Relaxed structures: amorphous Co38Ni32B30

A learned potential made each cell by melting and quenching, and DFT then relaxed it at 0 K.

A cell of the glass, with its volume free (30 B, 38 Co and 32 Ni atoms), relaxed in r2SCAN:
100
Lattice="9.7328 0 0 0 9.7328 0 0 0 9.7328" pbc="T T T"
Ni 0.611 0.107 0.131
Ni 6.479 7.323 0.115
Ni 4.868 1.537 0.182
Co 7.895 1.307 0.333
Ni 3.636 7.533 0.364
Ni 4.631 4.106 0.557
Co 8.501 6.163 0.729
B 4.969 6.054 0.831
Co 0.808 7.5 0.993
B 2.283 8.883 1.03
Ni 6.127 9.403 0.981
Ni 8.399 3.711 1.112
Co 8.449 8.648 1.143
Co 0.705 2.358 1.198
B 4.133 9.297 1.273
Co 2.8 1.142 1.498
Co 0.722 4.988 1.682
Co 6.278 2.782 1.816
B 4.3 2.57 1.89
B 7.005 0.917 2.147
Ni 2.584 3.431 2.105
Ni 6.459 5.426 2.078
B 7.147 7.374 2.088
B 1.053 9.504 2.132
Co 9.046 0.853 2.327
Co 5.152 7.614 2.264
Ni 3.782 5.541 2.405
B 8.669 5.047 2.641
Co 5.005 0.867 2.742
Co 9 7.098 2.945
Ni 1.781 6.845 3.009
Ni 2.956 8.998 2.986
B 7.366 3.855 3.186
B 2.018 4.826 3.273
Co 9.506 3.139 3.377
Ni 7.166 8.939 3.405
Ni 1.471 1.352 3.465
B 3.679 7.117 3.671
Co 7.211 1.94 3.795
Co 4.708 3.295 3.814
Ni 0.297 9.136 4.102
B 9.003 1.277 4.23
Co 0.35 5.267 4.308
Co 7.618 5.565 4.25
Ni 5.287 6.052 4.353
Co 4.921 8.526 4.404
B 5.919 0.616 4.557
B 0.606 7.249 4.58
Ni 2.179 3.313 4.65
Co 3.763 0.93 4.805
B 6.302 4.165 4.831
Co 2.831 5.655 4.927
Co 2.431 7.98 5.14
B 1.847 0.243 5.212
B 6.501 7.491 5.223
Ni 8.469 7.57 5.395
Co 8.193 3.509 5.51
Ni 7.812 0.319 5.584
Co 0.4 1.667 5.709
B 3.877 2.75 5.675
Ni 5.955 2.342 5.836
B 8.778 5.503 5.938
B 2.41 1.716 6.071
Co 4.651 4.582 6.118
Ni 5.464 9.671 6.329
Co 4.821 7.348 6.448
Ni 0.546 4.144 6.468
Co 6.775 5.773 6.475
Co 0.724 6.61 6.463
Co 0.568 8.921 6.62
B 7.888 1.926 6.715
Co 3.088 9.221 6.88
Ni 2.656 3.517 7.109
Ni 2.927 5.979 7.248
Co 7.077 8.211 7.31
B 9.573 2.493 7.383
Co 4.072 1.529 7.482
Ni 8.796 0.489 7.884
Ni 1.475 1.354 7.862
Ni 5.457 3.442 8.018
B 1.239 5.381 7.983
Co 8.84 5.409 7.969
Co 6.465 1.172 8.072
B 3.639 7.642 8.101
Ni 7.995 3.132 8.332
B 7.233 6.438 8.305
B 3.762 4.377 8.452
Ni 4.952 5.995 8.483
Co 1.65 7.729 8.504
Co 8.992 7.807 8.632
Ni 5.108 8.909 8.558
Co 0.558 3.803 9.047
Co 3.013 0.103 9.139
B 9.626 1.898 9.115
B 7.365 9.268 9.081
Ni 2.787 2.742 9.417
Co 6.812 4.879 9.465
B 0.526 5.926 9.492
B 6.507 2.81 9.608
Ni 2.528 5.39 9.679

A cell of the glass, with its volume free (30 B, 38 Co and 32 Ni atoms), relaxed in r2SCAN:
100
Lattice="9.7053 0 0 0 9.7053 0 0 0 9.7053" pbc="T T T"
B 3.086 4.903 0.036
Ni 8.056 0.388 0.065
Ni 4.077 8.83 0.215
Co 6.472 5.824 0.259
B 2.026 8.383 0.297
B 1.451 2.303 0.635
Ni 5.808 3.228 0.732
Ni 3.333 2.883 0.849
B 8.296 6.755 0.951
B 3.849 0.86 1.138
Co 0.204 8.038 1.09
Co 6.754 8.196 1.156
Co 5.916 0.79 1.346
B 4.958 7.177 1.278
Ni 0.083 3.542 1.409
Co 0.19 0.966 1.535
B 0.227 5.919 1.468
Co 4.446 5.173 1.593
Co 2.903 7.137 1.744
Co 2.071 4.838 1.835
Co 7.796 2.326 1.878
Co 8.024 4.989 1.898
Co 2.267 9.487 2.156
Ni 4.673 8.679 2.581
Co 7.921 0.11 2.676
Ni 1.768 2.394 2.767
Ni 6.105 6.431 2.839
B 0.043 8.949 2.786
Ni 6.107 4.017 2.879
Co 8.438 7.34 2.873
Co 4.159 1.402 3.003
B 6.229 1.978 3.047
B 9.421 2.31 3.137
Ni 3.789 3.623 3.235
B 6.637 8.357 3.297
Co 0.28 5.211 3.415
B 3.154 7.874 3.643
Ni 1.177 7.623 3.676
Co 3.078 5.87 3.821
B 7.973 5.651 3.892
Co 8.068 3.674 3.977
B 2.05 4.068 4.031
B 4.862 5.069 4.035
Ni 0.526 0.631 4.093
Co 5.941 0.317 4.222
B 7.172 7.154 4.549
Co 7.893 1.553 4.647
Ni 3.077 9.56 4.616
Ni 5.05 7.631 4.739
Co 5.592 2.806 4.903
Co 0.527 3.062 4.899
Co 8.162 8.943 4.94
Ni 2.877 2.227 5.009
Ni 6.372 5.378 5.2
Ni 9.148 6.778 5.216
B 4.515 1.141 5.371
B 9.038 4.742 5.41
Co 1.389 5.314 5.543
Ni 2.688 7.402 5.632
Co 3.753 4.333 5.72
B 1.639 0.868 5.787
B 4.399 6.179 5.951
B 5.043 9.235 5.951
Ni 0.726 8.764 6.127
Co 7.621 3.318 6.333
Co 9.441 1.434 6.447
Co 6.791 7.713 6.549
Ni 6.182 1.142 6.633
B 4.367 2.396 6.673
Ni 3.499 0.408 7.006
Ni 8.056 5.723 7.044
B 8.853 7.739 6.975
B 1.951 4.237 7.101
Co 4.542 7.812 7.211
Co 1.932 2.272 7.257
Co 9.664 3.85 7.269
Ni 2.958 5.849 7.44
Ni 0.614 6.526 7.444
Co 8.121 9.555 7.351
B 1.436 0.358 7.53
Co 5.573 5.492 7.567
B 7.848 1.81 7.894
Ni 5.989 3.102 8.013
Co 2.435 8.156 8.03
Ni 3.679 3.642 8.103
B 7.272 4.628 8.398
B 5.96 7.277 8.555
Ni 0.318 8.848 8.625
Co 6.09 9.308 8.58
Ni 0.157 1.726 8.837
Co 7.946 7.591 8.829
Co 4.56 1.408 8.943
Ni 1.462 3.942 9.139
B 6.586 1.664 9.336
B 4.89 4.589 9.344
Co 9.009 5.371 9.335
Ni 4.163 6.546 9.303
Ni 2.245 0.674 9.428
Co 8.069 3.141 9.376
Ni 1.592 6.361 9.616

A cell of the glass, with its volume free (30 B, 38 Co and 32 Ni atoms), relaxed in r2SCAN:
100
Lattice="9.7096 0 0 0 9.7096 0 0 0 9.7096" pbc="T T T"
Co 4.239 3.629 0.048
B 1.68 6.985 0.276
Ni 3.306 5.821 0.494
Co 6.697 3.677 0.564
B 8.486 7.698 0.59
Co 0.618 2.214 0.859
Ni 6.488 7.792 0.93
B 3.702 0.169 0.955
Co 5.141 1.566 1.008
B 2.51 3.178 1.037
Co 7.893 5.659 0.957
Ni 9.23 9.546 1.033
B 6.462 0.037 1.259
Ni 7.708 1.626 1.292
Ni 3.773 8.009 1.411
Ni 1.801 0.084 1.542
B 5.216 4.781 1.451
Co 1.111 4.623 1.58
B 5.156 6.546 1.687
Co 0.289 7.172 1.774
B 2.23 6.667 1.955
Ni 8.631 3.711 2.063
B 4.081 2.248 2.499
Ni 3.563 4.183 2.535
Ni 5.855 3.22 2.74
Ni 2.09 2.321 2.807
Ni 7.722 6.899 2.826
B 9.281 5.524 2.898
B 0.287 9.03 2.879
Co 3.7 0.308 3.031
Ni 6.12 0.929 3.107
Co 9.505 1.454 3.061
Co 5.619 8.224 3.13
Co 7.952 9.198 3.056
Co 3.832 6.471 3.205
Co 6.012 5.461 3.251
Co 2.006 8.124 3.399
B 1.626 0.441 3.575
Ni 1.545 5.747 3.594
Co 0.385 3.732 3.982
Ni 7.808 2.871 4.16
Ni 9.566 7.292 4.256
B 3.904 8.168 4.268
B 4.337 4.853 4.418
Co 4.19 2.56 4.48
Ni 8.116 5.362 4.701
B 6.117 2.081 4.756
Co 0.082 9.629 4.917
Co 5.051 0.059 5.014
Co 2.502 4.099 5.012
Co 7.341 7.901 5.014
Ni 1.666 1.796 5.088
Co 5.306 6.766 5.114
Co 7.492 0.642 5.248
B 9.315 1.982 5.237
Co 6.071 4.086 5.341
Co 2.605 9.32 5.345
Ni 2.837 6.777 5.512
B 8.948 3.767 5.607
B 3.507 1.335 5.836
Co 0.705 5.444 5.874
B 8.639 6.75 6.133
B 4.198 8.249 6.127
Ni 0.864 7.851 6.354
Ni 4.197 5.023 6.485
Ni 5.555 1.774 6.648
Ni 7.914 2.527 6.767
Ni 0.703 3.133 6.875
Co 6.418 6.078 6.937
Co 6.113 8.698 6.946
Co 8.538 8.785 6.896
B 2.276 4.569 7.034
B 2.64 8.25 7.149
Ni 8.493 4.895 7.21
Co 1.343 0.424 7.272
B 7.275 0.655 7.321
Ni 3.296 2.746 7.263
Ni 3.865 0.188 7.367
B 9.68 6.577 7.567
Co 5.811 3.88 7.841
Ni 4.288 7.154 7.805
Ni 2.01 6.378 8.025
B 3.629 4.98 8.374
Co 9.059 1.072 8.503
B 1.095 2.116 8.549
Co 7.875 6.902 8.532
B 4.697 1.928 8.603
B 5.987 7.648 8.675
Ni 6.659 1.789 8.826
B 7.325 4.905 8.785
Ni 0.263 8.162 8.932
Co 1.828 3.937 8.992
Ni 2.589 8.704 9.129
Co 7.465 9.221 9.069
Co 8.839 3.366 9.193
Co 5.089 9.392 9.294
B 1.065 0.424 9.378
Ni 2.876 1.549 9.446
Co 0.086 5.652 9.362
Co 5.639 5.776 9.432

A cell of the glass, with its volume free (30 B, 38 Co and 32 Ni atoms), relaxed in r2SCAN:
100
Lattice="9.7095 0 0 0 9.7095 0 0 0 9.7095" pbc="T T T"
Co 9.288 7.902 0.1
B 1.336 6.881 0.236
B 6.836 7.187 0.22
B 3.271 2.502 0.349
B 9.543 4.075 0.271
Co 3.34 7.201 0.28
Co 8.229 5.834 0.684
Co 6.993 1.141 0.831
Ni 1.698 5.057 0.809
Co 3.402 0.575 0.985
Ni 5.398 3.057 1.081
Co 5.318 8.526 1.087
Co 4.008 4.948 1.162
Ni 1.376 2.05 1.261
Ni 7.716 3.58 1.274
Co 7.542 8.624 1.542
Ni 1.62 8.509 1.583
Co 9.328 0.475 1.675
B 4.55 6.745 1.874
Ni 0.349 6.459 2.134
B 2.663 6.508 2.124
Ni 6.22 5.404 2.23
Ni 3.349 2.883 2.296
Ni 0.128 3.857 2.287
B 9.409 8.265 2.306
Ni 5.078 1.151 2.551
B 6.772 2.345 2.565
B 8.295 5.18 2.567
B 7.426 0.701 2.741
Co 3.788 8.446 2.846
Ni 2.2 0.738 3.134
Co 7.798 6.998 3.225
B 1.581 2.705 3.305
Ni 2.058 4.751 3.25
B 5.627 7.102 3.322
Co 5.403 3.445 3.649
Co 4.141 5.673 3.569
B 0.936 9.008 3.626
Co 6.111 9.031 3.57
Ni 9.483 1.851 3.702
Co 7.816 3.716 3.807
Ni 8.592 9.237 3.91
Co 1.92 7.138 3.983
B 9.645 7.46 4.071
Co 9.531 5.465 4.214
Co 6.871 1.538 4.55
Co 3.254 2.962 4.642
B 2.53 8.981 4.639
Co 4.193 0.568 4.704
Co 6.234 5.661 4.839
B 6.582 7.626 4.819
Co 0.906 3.599 5.096
Co 4.405 7.752 5.1
B 4.703 4.314 5.298
Co 1.647 1.232 5.433
B 8.598 2.786 5.512
Ni 3.058 5.406 5.624
Co 8.323 7.023 5.695
Co 0.687 8.543 5.686
Ni 9.004 0.889 5.809
B 2.504 7.446 5.899
Ni 7.155 9.24 5.893
Ni 6.834 3.64 6.012
Co 0.925 6.178 6.197
Co 8.875 4.67 6.342
B 3.385 1.446 6.381
Ni 4.909 2.575 6.483
B 7.089 5.548 6.708
Co 2.885 9.258 6.672
Co 5.234 0.196 6.795
Co 2.593 3.273 6.843
Co 6.034 7.437 6.839
B 0.917 0.34 7.122
Ni 5.153 5.076 7.084
Co 0.214 2.445 7.221
B 0.981 4.37 7.186
Ni 3.817 7.126 7.414
B 9.435 7.272 7.384
Ni 7.281 1.679 7.502
Ni 8.854 9.108 7.623
B 6.025 3.393 7.974
Ni 2.475 5.397 8.131
Ni 1.508 7.84 8.106
Co 7.734 6.663 8.181
Ni 2.795 1.353 8.362
Co 7.977 4.148 8.473
Ni 0.203 5.674 8.614
Co 4.081 3.648 8.711
Ni 4.288 9.032 8.706
Ni 6.753 8.991 8.787
Co 5.204 1.49 8.914
B 4.249 5.738 8.919
Ni 1.463 3.3 9.001
B 5.331 7.243 8.983
Ni 0.79 0.349 9.131
B 6.902 2.702 9.323
B 2.466 9.04 9.427
B 8.468 0.123 9.535
Ni 8.97 2.159 9.479
Co 6.062 5.204 9.485
